Crystal record: Ag2Ga2STe3 (Pm)

Ag2Ga2STe3 was built from Ag2Ga2STe3 (C2; itself a constructed crystal) by rearranging the Ga and Ag atoms into a pattern of space group P1.

How was it computed?
r2SCAN: meta-GGA DFT (VASP), gave the structure
HSE06: hybrid DFT (VASP), at the r2SCAN geometry
PBEsol: plane-wave DFT (VASP), relaxed for itself

Computing times, on virtual CPUs of a shared Intel Xeon server
Method | k-points | One run
r2SCAN (VASP) | 4×4×4 | not given
r2SCAN (GPAW) | 4×4×4 | 18 min on 8 CPUs
PBEsol (VASP) | 4×4×4 | not given
TASK (VASP) | 4×4×4 | not given
HSE06 (VASP) | 4×4×4 | not given
One run is the wall time to compute the 16-atom cell from scratch, at fixed geometry with those k-points, plus any analysis of its bands, orbitals and charges, which differs between methods. HSE06 (VASP) takes its exact exchange from every second k-point along each axis.

The formation energy's elemental references include the S8 molecule. HSE06 tends to make a metal's bands too wide and its moments too large, so a GGA is often nearer to measurement. The density of states is a broadened average over interpolated bands, and can be 20% or more from the value at the Fermi level itself.

What does the calculation predict?
Formation energy (eV/atom): r2SCAN gives −0.278, PBEsol gives −0.186
Volume per atom (Å³): r2SCAN gives 28.68, PBEsol gives 27.88
Density of states within 0.4 eV of E_F (states/eV per atom): r2SCAN gives 0.22, HSE06 gives 0.12, PBEsol gives 0.26

It has no band gap in r2SCAN, and the states at the Fermi level are mainly Te p and Ag d. It has none in HSE06 either.

What is known of its stability?
At 0 K, the machine-learned potential PET-OMAD-S finds a vibration that is very soft or unstable. In r2SCAN another ordering, of space group P1, lies 116 meV/atom lower.

Where are the atoms?
data_Ag2Ga2STe3
_symmetry_space_group_name_H-M 'Pm'
_symmetry_Int_Tables_number 6
_cell_length_a 7.477
_cell_length_b 8.665
_cell_length_c 7.51
_cell_angle_alpha 90
_cell_angle_beta 109.42
_cell_angle_gamma 90
loop_
_atom_site_label
_atom_site_fract_x
_atom_site_fract_y
_atom_site_fract_z
S1 0.4009 0 0.3779
S2 0.8374 0.5 0.8572
Ga1 0.714 0 0.4788
Ag1 0.1999 0.5 0.9731
Ag2 0.2722 0.23 0.4847
Ga2 0.7161 0.2665 0.9742
Ga3 0.7257 0.5 0.5042
Ag3 0.2756 0 0.0317
Te1 0.8686 0 0.8684
Te2 0.3673 0.5 0.3601
Te3 0.3575 0.2513 0.862
Te4 0.873 0.2513 0.367